Relaxed structures from a DFT study of interstitial O at the coincidence interface of B20 CoSi(001) with N-terminated TiN(111)

They can include metastable forms and reference structures, such as a clean host or a free molecule. Learned potentials proposed many of the starting structures, and made any amorphous part.

A periodic cell (Co72N60OSi72Ti45), relaxed in r2SCAN with the first 54 atoms held:
250
Lattice="8.7644 0 0 -4.3822 13.1466 0 0.7467 -0.1852 22.2947" pbc="T T T"
Ti 0.09 1.75 17.892
Ti 5.977 6.956 17.897
Ti 0.124 12.297 17.925
Ti 6.015 1.684 18.019
Ti 1.597 4.384 18.033
Ti 4.493 4.379 17.973
Ti 3.064 6.923 18.027
Ti 3.074 1.722 18.06
Ti 7.395 4.309 18.058
Ti 0.034 7.047 18.051
Ti 1.582 9.596 18.06
Ti 4.477 9.56 18.067
Ti -1.312 9.662 18.142
Ti -2.784 12.291 18.069
Ti 3.059 12.15 18.187
N 5.948 5.239 18.941
N 3.077 0.031 19.008
N 5.958 -0.015 18.958
N 1.532 2.603 18.969
N 4.574 2.638 19.04
N 7.462 2.602 19.043
N 3.011 5.203 19.038
N 0.084 5.272 19.012
N 8.906 0.105 19.114
N 4.559 7.703 19.064
N -1.406 7.953 19.092
N 0.186 10.664 19.104
N 1.567 7.877 19.211
N 3.033 10.432 19.178
N -2.846 10.471 19.238
Co 2.188 0.262 20.638
Si 5.327 7.133 20.629
Co -2.133 9.058 20.647
Co 2.132 9.245 20.639
Co 6.234 0.248 20.744
Si 5.294 2.733 20.652
Si 1.304 2.799 20.677
Si 0.887 11.247 20.675
Si -0.209 4.94 20.756
Co 2.172 4.979 20.778
Co 6.237 5.01 20.767
Si 1.281 7.085 20.806
Si -3.098 11.272 20.809
Si 8.546 0.301 20.894
Co 7.627 2.656 21.034
Co 3.392 11.308 21.538
Si 4.17 0.264 21.617
Si -0.113 9.065 21.648
Si 4.188 4.735 21.657
Co -0.956 6.961 21.7
Si 4.215 9.076 21.666
Co 3.294 2.582 21.787
Co 3.347 6.999 21.851
Co -1.056 11.274 21.852
Co 0.271 1.771 0.298
Co 4.816 1.878 0.502
Si 5.748 4.084 0.531
Si 1.223 4.108 0.63
Co 0.404 6.207 0.625
Co 4.808 10.55 0.622
Co 0.448 10.613 0.631
Si 1.309 12.822 0.604
Si -3.149 12.872 0.625
Co 4.813 6.253 0.668
Si 5.686 8.436 0.667
Si 1.278 8.497 0.711
Si 7.007 1.877 1.272
Si 2.666 1.85 1.477
Co -0.859 3.967 1.523
Co 3.573 4.008 1.536
Si -1.702 6.212 1.451
Si 2.653 10.676 1.461
Co -0.837 12.788 1.547
Co 3.525 12.787 1.51
Si 2.675 6.246 1.551
Co -0.833 8.388 1.567
Co 3.553 8.421 1.59
Si -1.697 10.617 1.567
Co 1.313 0.556 2.773
Co 5.718 0.565 2.753
Si 0.443 2.666 2.789
Si 4.871 2.676 2.792
Co 1.323 4.913 2.789
Co 5.73 4.91 2.768
Co 1.336 9.337 2.833
Co 5.715 9.315 2.834
Si 4.84 11.462 2.847
Si 0.473 7.067 2.864
Si 4.87 7.066 2.861
Si 0.474 11.474 2.863
Si 7.835 0.51 3.622
Si -0.903 4.874 3.638
Si 3.483 4.875 3.648
Si 3.472 0.497 3.658
Co 2.589 2.722 3.673
Co 6.981 2.72 3.679
Co -1.766 7.119 3.711
Co 2.605 7.129 3.723
Si -0.898 9.261 3.701
Si 3.467 9.284 3.695
Co -1.775 11.501 3.736
Co 2.61 11.515 3.711
Co 0.403 1.814 4.941
Co 4.797 1.817 4.954
Si 1.274 4.064 4.99
Si 5.667 4.054 4.984
Co 0.419 6.216 4.987
Co 4.797 6.207 4.972
Si 5.678 8.451 5.041
Co 0.412 10.609 5.003
Co 4.783 10.598 5.006
Si -3.116 12.816 5.009
Si 1.274 12.82 5.036
Si 1.286 8.461 5.058
Si 2.65 1.856 5.808
Si 7.035 1.863 5.836
Co -0.869 4.028 5.849
Co 3.511 4.009 5.838
Si -1.705 6.271 5.835
Si 2.658 6.272 5.842
Co -0.841 8.414 5.929
Co 3.517 8.419 5.909
Si -1.703 10.634 5.891
Si 2.634 10.66 5.885
Co -0.859 12.75 5.904
Co 3.506 12.762 5.891
Co 1.333 0.527 7.111
Co 5.704 0.54 7.134
Si 0.458 2.704 7.103
Si 4.849 2.688 7.147
Co 1.341 4.947 7.124
Co 5.743 4.918 7.099
Si 4.863 7.086 7.16
Co 5.763 9.307 7.162
Co 1.332 9.366 7.172
Si 4.838 11.455 7.213
Si 0.489 7.123 7.267
Si 0.443 11.456 7.419
Si 3.449 0.441 8.038
Co 2.563 2.776 8.004
Si 3.46 4.84 7.976
Si -0.89 4.902 8.035
Co -1.757 7.079 8.045
Si 7.793 0.424 8.063
Co 7.017 2.799 8.068
Co 2.596 7.117 8.092
Si 3.399 9.218 8.086
Si -0.816 9.241 8.181
Co -1.759 11.406 8.161
Co 2.461 11.534 8.429
Co 0.422 1.834 9.116
Co 4.528 1.939 9.198
Co 4.779 6.133 9.161
Co 4.754 10.53 9.213
Si 5.646 4.068 9.321
Co 0.488 6.182 9.324
Si -3.1 12.864 9.322
Si 1.313 4.075 9.366
Si 5.638 8.392 9.361
Co 0.328 10.468 10.05
O 5.886 1.181 10.133
Si 2.725 6.037 10.23
Si 2.328 1.89 10.334
Si 7.4 1.854 10.316
Co -1.076 8.129 10.256
Co 3.626 8.145 10.252
Si 1.249 8.193 10.285
Si 1.269 12.649 10.337
Co -1.089 12.818 10.264
Co 3.581 3.871 10.408
Co -0.714 4.1 10.366
Si 6.75 6.016 10.389
Si 2.807 10.34 10.376
Si -2.027 10.399 10.367
Co 3.803 12.76 10.39
N 3.025 5.255 11.83
N 1.642 2.472 11.927
N 7.415 2.631 11.873
N 4.475 2.721 11.941
N 0.061 5.169 11.948
N 8.927 -0.056 12.04
N 3.066 0.01 12.04
N 6.022 5.422 11.962
N 1.546 7.849 12.025
N 4.473 7.922 11.992
N -2.728 10.488 11.992
N 0.175 10.512 12.02
N -1.346 7.875 12.087
N 2.991 10.503 12.094
N 1.591 12.954 12.062
Ti 4.516 0.954 12.95
Ti 0.163 3.491 12.904
Ti 7.448 0.804 13.033
Ti 3.041 3.515 12.997
Ti 5.932 3.545 12.957
Ti 1.52 6.091 13.012
Ti 4.523 6.201 12.985
Ti 3.061 8.726 13.02
Ti 0.093 8.807 12.978
Ti -1.283 11.441 12.99
Ti 4.537 11.398 12.983
Ti 1.588 0.832 13.097
Ti -1.311 6.159 13.126
Ti 5.96 8.744 13.055
Ti 1.566 11.344 13.202
N 5.968 1.757 14.244
N 4.501 4.405 14.245
N 0.116 1.718 14.296
N 3.072 1.747 14.292
N 1.57 4.343 14.262
N 7.434 4.35 14.268
N 0.137 6.992 14.339
N 3.019 6.994 14.294
N 5.953 7.022 14.316
N -1.331 9.636 14.348
N 4.503 9.629 14.336
N -2.795 12.225 14.333
N 3.069 12.239 14.339
N 1.572 9.594 14.386
N 0.116 12.251 14.36
Ti 7.422 2.642 15.443
Ti 3.052 -0.009 15.517
Ti 5.984 0.019 15.513
Ti 1.585 2.608 15.491
Ti 4.519 2.621 15.483
Ti 0.122 5.211 15.545
Ti 3.041 5.251 15.478
Ti 5.956 5.268 15.489
Ti -1.327 7.895 15.538
Ti 1.576 7.876 15.544
Ti 4.48 7.864 15.54
Ti 8.877 -0.064 15.571
Ti -2.795 10.49 15.567
Ti 0.104 10.483 15.579
Ti 3.066 10.491 15.596
N 1.596 0.858 16.737
N 4.507 0.904 16.717
N 7.429 0.86 16.702
N 0.111 3.499 16.692
N 3.036 3.491 16.707
N 5.975 3.492 16.681
N -1.321 6.124 16.713
N 1.564 6.121 16.744
N 4.481 6.099 16.712
N 3.035 8.722 16.803
N 0.11 8.775 16.8
N 5.968 8.771 16.764
N -1.357 11.384 16.77
N 1.613 11.379 16.757
N 4.505 11.359 16.823

A periodic cell (Co72N60OSi72Ti45), relaxed in r2SCAN with the first 54 atoms held:
250
Lattice="8.7644 0 0 -4.3822 13.1466 0 0.7467 -0.1852 22.2947" pbc="T T T"
Ti 0.09 1.75 17.892
Ti 5.977 6.956 17.897
Ti 0.124 12.297 17.925
Ti 6.015 1.684 18.019
Ti 1.597 4.384 18.033
Ti 4.493 4.379 17.973
Ti 3.064 6.923 18.027
Ti 3.074 1.722 18.06
Ti 7.395 4.309 18.058
Ti 0.034 7.047 18.051
Ti 1.582 9.596 18.06
Ti 4.477 9.56 18.067
Ti -1.312 9.662 18.142
Ti -2.784 12.291 18.069
Ti 3.059 12.15 18.187
N 5.948 5.239 18.941
N 3.077 0.031 19.008
N 5.958 -0.015 18.958
N 1.532 2.603 18.969
N 4.574 2.638 19.04
N 7.462 2.602 19.043
N 3.011 5.203 19.038
N 0.084 5.272 19.012
N 8.906 0.105 19.114
N 4.559 7.703 19.064
N -1.406 7.953 19.092
N 0.186 10.664 19.104
N 1.567 7.877 19.211
N 3.033 10.432 19.178
N -2.846 10.471 19.238
Co 2.188 0.262 20.638
Si 5.327 7.133 20.629
Co -2.133 9.058 20.647
Co 2.132 9.245 20.639
Co 6.234 0.248 20.744
Si 5.294 2.733 20.652
Si 1.304 2.799 20.677
Si 0.887 11.247 20.675
Si -0.209 4.94 20.756
Co 2.172 4.979 20.778
Co 6.237 5.01 20.767
Si 1.281 7.085 20.806
Si -3.098 11.272 20.809
Si 8.546 0.301 20.894
Co 7.627 2.656 21.034
Co 3.392 11.308 21.538
Si 4.17 0.264 21.617
Si -0.113 9.065 21.648
Si 4.188 4.735 21.657
Co -0.956 6.961 21.7
Si 4.215 9.076 21.666
Co 3.294 2.582 21.787
Co 3.347 6.999 21.851
Co -1.056 11.274 21.852
Co 0.282 1.775 0.299
Co 4.833 1.883 0.501
Si 5.767 4.091 0.535
Si 1.237 4.113 0.636
Co 0.421 6.212 0.631
Co 0.461 10.621 0.629
Co 4.818 10.555 0.622
Si 1.327 12.833 0.608
Si -3.133 12.882 0.632
Co 4.83 6.255 0.668
Si 5.7 8.443 0.667
Si 1.29 8.506 0.71
Si 7.027 1.89 1.277
Si 2.691 1.863 1.483
Co -0.836 3.975 1.539
Co 3.595 4.014 1.542
Si -1.681 6.22 1.455
Si 2.673 10.692 1.461
Co 3.546 12.802 1.522
Si 2.699 6.253 1.552
Co -0.814 8.398 1.569
Co 3.574 8.427 1.591
Si -1.675 10.633 1.568
Co -0.817 12.803 1.551
Co 1.348 0.576 2.786
Co 5.753 0.583 2.76
Si 0.48 2.682 2.808
Si 4.906 2.692 2.803
Co 1.361 4.921 2.8
Co 5.765 4.919 2.779
Co -3.019 9.331 2.83
Co 1.37 9.355 2.829
Si 4.875 11.486 2.848
Si 0.507 7.081 2.863
Si 4.905 7.078 2.86
Si 0.509 11.497 2.86
Si 7.876 0.535 3.638
Si 3.516 0.521 3.671
Co 2.635 2.736 3.688
Co 7.019 2.738 3.691
Si -0.865 4.889 3.651
Si 3.527 4.885 3.661
Co -1.728 7.135 3.714
Co 2.646 7.142 3.72
Si -0.86 9.291 3.694
Si 3.507 9.311 3.689
Co -1.738 11.536 3.735
Co 2.645 11.544 3.713
Co 0.456 1.838 4.97
Co 4.851 1.835 4.971
Si 1.332 4.077 5.003
Si 5.718 4.066 5.011
Co 0.472 6.23 4.983
Co 4.857 6.221 4.977
Si 1.342 8.491 5.04
Si 5.73 8.487 5.03
Co 0.462 10.642 4.999
Co 4.83 10.635 5.003
Si -3.061 12.851 5.036
Si 1.324 12.85 5.057
Si 2.716 1.876 5.837
Si -1.651 6.293 5.84
Si 2.725 6.292 5.835
Si 7.08 1.891 5.851
Co -0.811 4.028 5.873
Co 3.584 4.01 5.868
Co 3.577 8.45 5.893
Co -0.782 8.465 5.903
Si -1.65 10.693 5.884
Si 2.693 10.699 5.88
Co -0.795 12.799 5.94
Co 3.55 12.804 5.914
Si 0.544 2.73 7.147
Co 5.795 4.933 7.136
Co 1.437 4.957 7.121
Si 4.946 7.131 7.14
Co 1.405 9.399 7.143
Co 5.814 9.371 7.138
Co 1.405 0.565 7.152
Co 5.773 0.579 7.183
Si 4.9 2.668 7.243
Si 0.572 7.163 7.217
Si 4.895 11.509 7.216
Si 0.498 11.491 7.414
Si -0.802 4.928 8
Si 3.539 4.862 7.999
Co -1.659 7.173 7.986
Si 3.563 0.53 8.117
Si 7.851 0.48 8.079
Co 2.703 2.73 8.07
Co 7.033 2.836 8.142
Co 2.685 7.163 8.063
Si -0.75 9.345 8.115
Si 3.478 9.266 8.063
Co -1.711 11.506 8.158
Co 2.525 11.569 8.38
Co 4.808 6.236 9.142
Co 0.43 1.88 9.158
Co 0.602 6.19 9.244
Co 4.795 10.603 9.22
Si 1.451 4.087 9.343
Si 5.661 4.11 9.349
Si 5.737 8.489 9.324
Si -3.104 12.897 9.384
Co 4.877 1.864 9.516
Co 0.427 10.577 9.996
Si 7.155 1.866 10.223
O 6.293 5.494 10.153
Si 2.785 6.091 10.235
Co 3.695 8.195 10.226
Co -0.91 8.401 10.152
Si 1.275 12.86 10.175
Si 1.368 8.237 10.268
Si 2.818 10.387 10.347
Co -1.056 12.877 10.278
Si 2.367 1.878 10.354
Co 3.592 3.894 10.411
Co -0.442 3.974 10.403
Si -1.97 10.509 10.367
Co 3.68 12.875 10.355
Si -1.062 6.28 10.717
N 7.388 2.657 11.799
N 2.989 5.249 11.824
N 1.633 2.464 11.921
N 4.472 2.677 11.883
N -0.1 5.234 11.89
N -1.379 7.681 11.936
N 8.909 -0.059 12.013
N 1.513 7.838 12.024
N 4.456 7.892 11.983
N -2.732 10.473 11.98
N 0.157 10.518 11.98
N 1.584 13.026 11.959
N 3.032 -0.01 12.073
N 2.997 10.517 12.069
N 5.907 5.242 12.307
Ti 4.504 0.952 12.882
Ti 0.129 3.463 12.926
Ti 0.043 8.78 12.909
Ti 7.447 0.828 12.954
Ti 3.008 3.497 12.984
Ti 5.907 3.532 13.028
Ti 4.473 6.162 13.02
Ti 3.032 8.737 12.993
Ti 5.913 8.712 13.025
Ti -1.296 11.426 12.996
Ti 4.536 11.397 12.98
Ti 1.572 0.824 13.097
Ti 1.495 6.113 13.063
Ti 1.552 11.362 13.135
Ti -1.423 6.086 13.254
N 1.538 4.343 14.248
N 0.095 1.722 14.27
N 3.054 1.734 14.284
N 5.95 1.717 14.257
N 7.426 4.311 14.323
N 4.438 4.353 14.316
N 0.107 6.992 14.344
N 2.984 6.994 14.304
N -1.343 9.608 14.308
N 1.552 9.595 14.339
N 4.493 9.619 14.308
N -2.807 12.216 14.325
N 0.116 12.241 14.337
N 3.054 12.242 14.306
N 5.914 7.031 14.351
Ti 3.044 -0.022 15.51
Ti 5.975 -0.01 15.499
Ti 1.566 2.615 15.476
Ti 4.488 2.584 15.497
Ti 7.411 2.619 15.455
Ti 3.001 5.234 15.481
Ti 5.924 5.243 15.543
Ti -1.334 7.906 15.536
Ti 1.546 7.886 15.543
Ti 4.457 7.863 15.531
Ti 8.862 -0.067 15.556
Ti 0.11 5.204 15.563
Ti -2.796 10.487 15.553
Ti 0.098 10.474 15.55
Ti 3.06 10.488 15.569
N 7.422 0.849 16.698
N 1.589 0.852 16.729
N 4.502 0.889 16.714
N 0.101 3.489 16.696
N 3.024 3.481 16.71
N 5.959 3.473 16.692
N -1.334 6.121 16.721
N 1.55 6.123 16.747
N 4.458 6.101 16.723
N 1.61 11.368 16.745
N 3.022 8.727 16.797
N 0.099 8.781 16.799
N 5.955 8.769 16.758
N -1.361 11.38 16.764
N 4.497 11.359 16.811

A periodic cell (Co72N60OSi72Ti45), relaxed in r2SCAN with the first 54 atoms held:
250
Lattice="8.7644 0 0 -4.3822 13.1466 0 0.7467 -0.1852 22.2947" pbc="T T T"
Ti 0.09 1.75 17.892
Ti 5.977 6.956 17.897
Ti 0.124 12.297 17.925
Ti 6.015 1.684 18.019
Ti 1.597 4.384 18.033
Ti 4.493 4.379 17.973
Ti 3.064 6.923 18.027
Ti 3.074 1.722 18.06
Ti 7.395 4.309 18.058
Ti 0.034 7.047 18.051
Ti 1.582 9.596 18.06
Ti 4.477 9.56 18.067
Ti -1.312 9.662 18.142
Ti -2.784 12.291 18.069
Ti 3.059 12.15 18.187
N 5.948 5.239 18.941
N 3.077 0.031 19.008
N 5.958 -0.015 18.958
N 1.532 2.603 18.969
N 4.574 2.638 19.04
N 7.462 2.602 19.043
N 3.011 5.203 19.038
N 0.084 5.272 19.012
N 8.906 0.105 19.114
N 4.559 7.703 19.064
N -1.406 7.953 19.092
N 0.186 10.664 19.104
N 1.567 7.877 19.211
N 3.033 10.432 19.178
N -2.846 10.471 19.238
Co 2.188 0.262 20.638
Si 5.327 7.133 20.629
Co -2.133 9.058 20.647
Co 2.132 9.245 20.639
Co 6.234 0.248 20.744
Si 5.294 2.733 20.652
Si 1.304 2.799 20.677
Si 0.887 11.247 20.675
Si -0.209 4.94 20.756
Co 2.172 4.979 20.778
Co 6.237 5.01 20.767
Si 1.281 7.085 20.806
Si -3.098 11.272 20.809
Si 8.546 0.301 20.894
Co 7.627 2.656 21.034
Co 3.392 11.308 21.538
Si 4.17 0.264 21.617
Si -0.113 9.065 21.648
Si 4.188 4.735 21.657
Co -0.956 6.961 21.7
Si 4.215 9.076 21.666
Co 3.294 2.582 21.787
Co 3.347 6.999 21.851
Co -1.056 11.274 21.852
Co 0.282 1.762 0.293
Co 4.831 1.87 0.497
Si 5.763 4.075 0.528
Si 1.233 4.099 0.63
Co 0.417 6.198 0.622
Co 4.822 10.541 0.618
Co 0.462 10.608 0.625
Si 1.324 12.817 0.603
Si -3.136 12.869 0.629
Co 4.829 6.243 0.663
Si 5.697 8.429 0.665
Si 1.287 8.492 0.706
Si 7.024 1.862 1.271
Si -1.685 6.193 1.445
Si 2.685 1.837 1.475
Co -0.841 3.946 1.524
Co 3.594 3.99 1.533
Si 2.694 6.229 1.543
Si 2.673 10.667 1.458
Co -0.817 12.776 1.546
Co 3.548 12.773 1.514
Co -0.816 8.373 1.562
Co 3.575 8.405 1.587
Si -1.678 10.607 1.562
Co 1.347 0.535 2.784
Co 5.753 0.543 2.754
Si 0.474 2.642 2.792
Si 4.901 2.654 2.789
Co 1.355 4.887 2.789
Co 5.76 4.884 2.768
Co 1.372 9.318 2.824
Co 5.746 9.297 2.832
Si 4.874 11.446 2.849
Si 0.5 7.043 2.851
Si 4.901 7.046 2.854
Si 0.509 11.459 2.853
Si 7.875 0.486 3.631
Si -0.872 4.84 3.638
Si 3.519 4.841 3.645
Si 3.51 0.471 3.663
Co 2.627 2.69 3.675
Co 7.016 2.689 3.676
Co -1.733 7.088 3.7
Co 2.645 7.094 3.708
Si -0.865 9.239 3.688
Si 3.507 9.262 3.691
Co -1.737 11.484 3.735
Co 2.651 11.494 3.708
Co 4.844 1.778 4.949
Co 0.456 1.782 4.953
Si 1.317 4.022 4.985
Si 5.709 4.013 4.986
Co 0.459 6.174 4.968
Co 4.844 6.173 4.959
Si 1.329 8.418 5.008
Si 5.73 8.427 5.038
Co 0.453 10.58 4.979
Co 4.842 10.572 5.01
Si -3.062 12.793 5.032
Si 1.32 12.786 5.04
Si 2.707 1.812 5.82
Si 7.079 1.826 5.826
Co 3.57 3.951 5.832
Si -1.665 6.222 5.817
Si 2.709 6.226 5.819
Co -0.822 3.975 5.86
Co -0.794 8.373 5.893
Co 3.581 8.373 5.895
Si -1.646 10.617 5.882
Si 2.701 10.64 5.871
Co -0.798 12.723 5.924
Co 3.559 12.736 5.911
Co 5.773 0.497 7.145
Si 0.533 2.669 7.126
Co 1.41 4.885 7.104
Co 5.786 4.868 7.095
Co 1.41 9.301 7.056
Co 1.399 0.499 7.15
Si 4.892 2.603 7.186
Si 0.542 7.055 7.226
Si 4.937 7.066 7.15
Co 5.862 9.289 7.174
Si 4.915 11.432 7.22
Si 0.513 11.39 7.411
Si 3.507 4.788 7.949
Co 2.693 2.676 8.041
Si -0.86 4.859 8.043
Co -1.683 7.069 7.995
Co 2.644 7.081 8.04
Si 7.833 0.418 8.073
Si 3.555 0.455 8.075
Co 7.037 2.729 8.053
Si -0.677 9.197 8.133
Si 3.44 9.193 8.069
Co -1.646 11.392 8.194
Co 2.548 11.479 8.35
Co 0.409 1.853 9.149
Co 4.801 6.083 9.125
Co 4.829 10.498 9.208
Si 1.392 4.002 9.349
Si 5.636 3.959 9.284
Co 0.607 6.072 9.267
Co 4.879 1.782 9.374
Si 5.745 8.357 9.399
Si -3.107 12.896 9.352
O 0.176 9.013 9.717
Co 0.259 10.886 10.131
Si 7.138 1.844 10.21
Si 2.827 5.966 10.214
Co 3.642 8.167 10.187
Si 1.399 7.933 10.264
Co 3.686 12.833 10.335
Co -1.099 12.944 10.286
Si 1.259 12.924 10.259
Si 2.32 1.896 10.376
Co 3.619 3.789 10.408
Co -0.65 4.019 10.35
Co -1.147 7.614 10.365
Si 2.886 10.406 10.357
Si -2.111 10.853 10.436
Si 6.585 5.745 10.476
N 7.364 2.645 11.798
N 3.027 5.243 11.842
N 4.468 2.709 11.929
N 0.048 5.16 11.945
N 5.947 -0.059 12.022
N 8.89 -0.04 12.023
N 1.618 2.483 11.952
N 1.452 7.872 12.017
N 4.438 7.921 11.993
N -2.753 10.539 12.028
N 0.151 10.523 12.038
N 3.033 0.035 12.104
N 5.943 5.332 12.06
N -1.366 7.966 12.109
N 2.985 10.545 12.084
Ti 4.492 1.003 12.941
Ti 0.125 3.488 12.896
Ti 7.434 0.86 12.979
Ti 3.021 3.527 13
Ti 5.917 3.553 13.023
Ti 1.496 6.092 13.009
Ti -1.324 6.222 13.019
Ti 4.485 6.224 13.025
Ti 3.027 8.755 12.967
Ti 5.928 8.788 13.045
Ti 4.503 11.443 13.03
Ti -1.294 11.475 13.038
Ti 1.559 0.849 13.107
Ti 0.087 8.864 13.075
Ti 1.548 11.403 13.146
N 0.092 1.741 14.294
N 3.05 1.762 14.307
N 5.956 1.769 14.254
N 1.55 4.353 14.257
N 4.473 4.408 14.269
N 7.417 4.363 14.277
N 0.108 6.991 14.332
N 2.989 7.012 14.286
N 5.941 7.033 14.314
N 4.477 9.641 14.33
N -2.813 12.246 14.349
N 3.047 12.268 14.328
N 1.564 9.633 14.37
N -1.357 9.665 14.363
N 0.113 12.268 14.363
Ti 3.037 0.007 15.526
Ti 5.976 0.037 15.501
Ti 1.566 2.627 15.493
Ti 4.499 2.631 15.498
Ti 7.412 2.639 15.465
Ti 0.094 5.221 15.525
Ti 3.026 5.256 15.486
Ti 5.947 5.277 15.486
Ti -1.35 7.899 15.537
Ti 1.568 7.876 15.547
Ti 4.451 7.887 15.536
Ti 8.862 -0.054 15.575
Ti -2.804 10.498 15.576
Ti 0.095 10.5 15.587
Ti 3.037 10.494 15.583
N 1.588 0.865 16.74
N 4.502 0.909 16.721
N 7.42 0.869 16.704
N 0.101 3.508 16.693
N 3.025 3.498 16.711
N 5.966 3.501 16.684
N -1.33 6.133 16.711
N 1.553 6.131 16.739
N 4.474 6.108 16.707
N 3.024 8.729 16.802
N 0.1 8.782 16.798
N 5.956 8.773 16.764
N -1.367 11.392 16.776
N 1.607 11.389 16.757
N 4.49 11.369 16.821
